Relaxed structures from a DFT study of SiFCH3 adsorbed on Ru(0001)

They can include metastable forms and reference structures, such as a clean host or a free molecule. Learned potentials proposed many of the starting structures, and made any amorphous part.

A slab (CFH3Ru64Si), relaxed in rev-vdW-DF2 with the first 32 atoms held:
70
Lattice="10.8425 0 0 -5.4212 9.3898 0 0 0 25" pbc="T T F"
Ru 0 1.565 6
Ru 2.711 1.565 6
Ru 5.421 1.565 6
Ru 8.132 1.565 6
Ru -1.355 3.912 6
Ru 1.355 3.912 6
Ru 4.066 3.912 6
Ru 6.777 3.912 6
Ru -2.711 6.26 6
Ru 0 6.26 6
Ru 2.711 6.26 6
Ru 5.421 6.26 6
Ru -4.066 8.607 6
Ru -1.355 8.607 6
Ru 1.355 8.607 6
Ru 4.066 8.607 6
Ru 1.355 0.783 8.138
Ru 4.066 0.783 8.138
Ru 6.777 0.783 8.138
Ru 9.487 0.783 8.138
Ru 0 3.13 8.138
Ru 2.711 3.13 8.138
Ru 5.421 3.13 8.138
Ru 8.132 3.13 8.138
Ru -1.355 5.477 8.138
Ru 1.355 5.477 8.138
Ru 4.066 5.477 8.138
Ru 6.777 5.477 8.138
Ru -2.711 7.825 8.138
Ru 0 7.825 8.138
Ru 2.711 7.825 8.138
Ru 5.421 7.825 8.138
Ru 8.139 1.557 10.245
Ru 0.011 6.258 10.245
Ru 0.005 1.559 10.281
Ru 2.716 1.562 10.268
Ru 5.43 1.561 10.267
Ru -1.355 3.912 10.277
Ru 1.363 3.911 10.281
Ru 4.07 3.907 10.273
Ru 6.782 3.914 10.251
Ru -2.709 6.255 10.251
Ru 2.722 6.255 10.276
Ru 5.419 6.261 10.276
Ru -4.059 8.607 10.273
Ru -1.347 8.601 10.267
Ru 1.365 8.602 10.269
Ru 4.076 8.6 10.276
Ru 1.365 0.774 12.333
Ru 4.069 0.781 12.33
Ru 6.783 0.787 12.331
Ru 9.487 0.766 12.33
Ru 2.722 3.126 12.333
Ru 5.431 3.128 12.331
Ru 1.369 5.486 12.33
Ru 4.067 5.469 12.335
Ru 6.772 5.48 12.331
Ru -2.704 7.818 12.331
Ru -0.001 7.817 12.331
Ru 2.713 7.824 12.334
Ru 5.429 7.828 12.335
Ru 0.03 3.113 12.354
Ru 8.104 3.099 12.374
Ru -1.343 5.517 12.374
Si -1.802 4.17 14.305
F -0.456 3.394 14.911
H 7.22 5.218 15.623
C -2.694 4.685 15.869
H 7.905 3.795 16.469
H -2.047 5.345 16.467

A slab (CFH3Ru64Si), relaxed in rev-vdW-DF2 with the first 32 atoms held:
70
Lattice="10.8425 0 0 -5.4212 9.3898 0 0 0 25" pbc="T T F"
Ru 0 1.565 6
Ru 2.711 1.565 6
Ru 5.421 1.565 6
Ru 8.132 1.565 6
Ru -1.355 3.912 6
Ru 1.355 3.912 6
Ru 4.066 3.912 6
Ru 6.777 3.912 6
Ru -2.711 6.26 6
Ru 0 6.26 6
Ru 2.711 6.26 6
Ru 5.421 6.26 6
Ru -4.066 8.607 6
Ru -1.355 8.607 6
Ru 1.355 8.607 6
Ru 4.066 8.607 6
Ru 1.355 0.783 8.138
Ru 4.066 0.783 8.138
Ru 6.777 0.783 8.138
Ru 9.487 0.783 8.138
Ru 0 3.13 8.138
Ru 2.711 3.13 8.138
Ru 5.421 3.13 8.138
Ru 8.132 3.13 8.138
Ru -1.355 5.477 8.138
Ru 1.355 5.477 8.138
Ru 4.066 5.477 8.138
Ru 6.777 5.477 8.138
Ru -2.711 7.825 8.138
Ru 0 7.825 8.138
Ru 2.711 7.825 8.138
Ru 5.421 7.825 8.138
Ru 2.715 1.562 10.243
Ru 0.002 6.252 10.246
Ru 0.001 1.561 10.276
Ru 5.433 1.559 10.257
Ru 8.148 1.566 10.275
Ru -1.351 3.907 10.274
Ru 1.362 3.907 10.271
Ru 4.071 3.907 10.266
Ru 6.783 3.913 10.273
Ru -2.701 6.256 10.282
Ru 2.714 6.256 10.267
Ru 5.431 6.258 10.265
Ru -4.059 8.606 10.281
Ru -1.343 8.607 10.281
Ru 1.361 8.612 10.256
Ru 4.079 8.603 10.274
Ru 1.343 0.799 12.327
Ru 6.793 0.788 12.332
Ru 9.495 0.773 12.335
Ru 0.008 3.132 12.331
Ru 2.72 3.117 12.33
Ru 5.418 3.127 12.33
Ru 8.133 3.136 12.334
Ru -1.343 5.45 12.329
Ru 1.353 5.487 12.33
Ru 4.069 5.478 12.329
Ru 6.767 5.452 12.329
Ru 2.708 7.82 12.33
Ru 5.4 7.825 12.329
Ru 4.059 0.846 12.37
Ru -2.74 7.806 12.397
Ru 0.054 7.78 12.369
Si -1.021 8.797 14.244
H -3.317 7.48 14.383
C -2.519 7.94 15.039
F -0.188 9.273 15.553
H -2.157 7.104 15.658
H -3.06 8.675 15.655

A slab (CFH3Ru64Si), relaxed in rev-vdW-DF2 with the first 32 atoms held:
70
Lattice="10.8425 0 0 -5.4212 9.3898 0 0 0 25" pbc="T T F"
Ru 0 1.565 6
Ru 2.711 1.565 6
Ru 5.421 1.565 6
Ru 8.132 1.565 6
Ru -1.355 3.912 6
Ru 1.355 3.912 6
Ru 4.066 3.912 6
Ru 6.777 3.912 6
Ru -2.711 6.26 6
Ru 0 6.26 6
Ru 2.711 6.26 6
Ru 5.421 6.26 6
Ru -4.066 8.607 6
Ru -1.355 8.607 6
Ru 1.355 8.607 6
Ru 4.066 8.607 6
Ru 1.355 0.783 8.138
Ru 4.066 0.783 8.138
Ru 6.777 0.783 8.138
Ru 9.487 0.783 8.138
Ru 0 3.13 8.138
Ru 2.711 3.13 8.138
Ru 5.421 3.13 8.138
Ru 8.132 3.13 8.138
Ru -1.355 5.477 8.138
Ru 1.355 5.477 8.138
Ru 4.066 5.477 8.138
Ru 6.777 5.477 8.138
Ru -2.711 7.825 8.138
Ru 0 7.825 8.138
Ru 2.711 7.825 8.138
Ru 5.421 7.825 8.138
Ru 4.068 3.916 10.237
Ru 1.363 8.596 10.24
Ru 0.01 1.562 10.272
Ru 2.719 1.563 10.274
Ru 5.432 1.564 10.272
Ru 8.138 1.565 10.261
Ru -1.34 3.913 10.278
Ru 1.356 3.907 10.276
Ru 6.784 3.907 10.263
Ru -2.704 6.257 10.271
Ru 0.003 6.253 10.273
Ru 2.717 6.255 10.273
Ru 5.427 6.254 10.269
Ru -4.058 8.605 10.27
Ru -1.344 8.604 10.275
Ru 4.07 8.604 10.269
Ru 1.36 0.783 12.335
Ru 4.05 0.772 12.343
Ru 9.494 0.774 12.332
Ru 0.013 3.124 12.336
Ru 2.713 3.128 12.329
Ru 8.152 3.138 12.34
Ru -1.351 5.488 12.335
Ru 1.361 5.478 12.332
Ru 4.075 5.473 12.331
Ru 6.776 5.481 12.333
Ru -2.707 7.825 12.333
Ru 0.004 7.82 12.33
Ru 2.713 7.832 12.33
Ru 5.422 7.824 12.33
Ru 6.803 0.756 12.37
Ru 5.412 3.158 12.37
Si 6.205 2.015 14.335
F 7.439 2.724 15.159
H 4.219 0.872 15.319
C 5.109 1.381 15.72
H 5.672 0.67 16.346
H 4.782 2.222 16.352

A slab (CFH3Ru64Si), relaxed in rev-vdW-DF2 with the first 32 atoms held:
70
Lattice="10.8425 0 0 -5.4212 9.3898 0 0 0 25" pbc="T T F"
Ru 0 1.565 6
Ru 2.711 1.565 6
Ru 5.421 1.565 6
Ru 8.132 1.565 6
Ru -1.355 3.912 6
Ru 1.355 3.912 6
Ru 4.066 3.912 6
Ru 6.777 3.912 6
Ru -2.711 6.26 6
Ru 0 6.26 6
Ru 2.711 6.26 6
Ru 5.421 6.26 6
Ru -4.066 8.607 6
Ru -1.355 8.607 6
Ru 1.355 8.607 6
Ru 4.066 8.607 6
Ru 1.355 0.783 8.138
Ru 4.066 0.783 8.138
Ru 6.777 0.783 8.138
Ru 9.487 0.783 8.138
Ru 0 3.13 8.138
Ru 2.711 3.13 8.138
Ru 5.421 3.13 8.138
Ru 8.132 3.13 8.138
Ru -1.355 5.477 8.138
Ru 1.355 5.477 8.138
Ru 4.066 5.477 8.138
Ru 6.777 5.477 8.138
Ru -2.711 7.825 8.138
Ru 0 7.825 8.138
Ru 2.711 7.825 8.138
Ru 5.421 7.825 8.138
Ru 6.779 3.916 10.237
Ru 4.073 8.596 10.24
Ru 0.006 1.565 10.261
Ru 2.72 1.562 10.272
Ru 5.429 1.563 10.274
Ru 8.142 1.564 10.272
Ru -1.347 3.907 10.263
Ru 1.37 3.913 10.278
Ru 4.066 3.907 10.276
Ru -2.704 6.254 10.269
Ru 0.006 6.257 10.271
Ru 2.714 6.253 10.273
Ru 5.428 6.255 10.273
Ru -4.061 8.604 10.269
Ru -1.347 8.605 10.27
Ru 1.366 8.604 10.275
Ru 1.362 0.774 12.332
Ru 4.071 0.783 12.335
Ru 6.76 0.771 12.343
Ru 0.02 3.137 12.34
Ru 2.724 3.124 12.336
Ru 5.424 3.127 12.329
Ru -1.356 5.481 12.333
Ru 1.36 5.488 12.335
Ru 4.072 5.478 12.332
Ru 6.786 5.473 12.331
Ru -2.71 7.824 12.33
Ru 0.004 7.825 12.333
Ru 2.715 7.82 12.33
Ru 5.424 7.832 12.33
Ru 9.514 0.756 12.37
Ru 8.123 3.158 12.37
Si 8.913 2.013 14.334
F -0.694 2.723 15.155
H 6.932 0.868 15.324
C 7.821 1.38 15.722
H 8.388 0.674 16.348
H 7.494 2.223 16.351

A slab (CFH3Ru64Si), relaxed in rev-vdW-DF2 with the first 32 atoms held:
70
Lattice="10.8425 0 0 -5.4212 9.3898 0 0 0 25" pbc="T T F"
Ru 0 1.565 6
Ru 2.711 1.565 6
Ru 5.421 1.565 6
Ru 8.132 1.565 6
Ru -1.355 3.912 6
Ru 1.355 3.912 6
Ru 4.066 3.912 6
Ru 6.777 3.912 6
Ru -2.711 6.26 6
Ru 0 6.26 6
Ru 2.711 6.26 6
Ru 5.421 6.26 6
Ru -4.066 8.607 6
Ru -1.355 8.607 6
Ru 1.355 8.607 6
Ru 4.066 8.607 6
Ru 1.355 0.783 8.138
Ru 4.066 0.783 8.138
Ru 6.777 0.783 8.138
Ru 9.487 0.783 8.138
Ru 0 3.13 8.138
Ru 2.711 3.13 8.138
Ru 5.421 3.13 8.138
Ru 8.132 3.13 8.138
Ru -1.355 5.477 8.138
Ru 1.355 5.477 8.138
Ru 4.066 5.477 8.138
Ru 6.777 5.477 8.138
Ru -2.711 7.825 8.138
Ru 0 7.825 8.138
Ru 2.711 7.825 8.138
Ru 5.421 7.825 8.138
Ru -4.057 8.607 10.246
Ru 1.358 8.604 10.244
Ru 0.009 1.56 10.28
Ru 2.717 1.564 10.274
Ru 5.427 1.566 10.276
Ru 8.136 1.562 10.279
Ru -1.349 3.907 10.269
Ru 1.359 3.908 10.272
Ru 4.073 3.899 10.275
Ru 6.786 3.905 10.273
Ru -2.705 6.259 10.267
Ru 0.007 6.258 10.266
Ru 2.722 6.253 10.254
Ru 5.421 6.252 10.252
Ru -1.348 8.606 10.272
Ru 4.072 8.597 10.277
Ru 1.373 0.786 12.331
Ru 4.068 0.777 12.332
Ru 6.769 0.785 12.329
Ru 0.007 3.138 12.332
Ru 2.708 3.128 12.335
Ru 5.43 3.129 12.336
Ru 8.13 3.137 12.333
Ru -1.354 5.48 12.33
Ru 1.359 5.483 12.331
Ru 4.07 5.464 12.331
Ru 6.779 5.483 12.33
Ru -2.717 7.82 12.33
Ru 0.012 7.822 12.33
Ru 9.489 0.813 12.355
Ru 2.672 7.811 12.376
Ru 5.467 7.809 12.374
Si 4.071 8.08 14.306
F 9.491 0.239 14.919
H 4.079 5.971 15.613
C 4.075 7.041 15.864
H 3.181 7.266 16.465
H 4.969 7.272 16.465
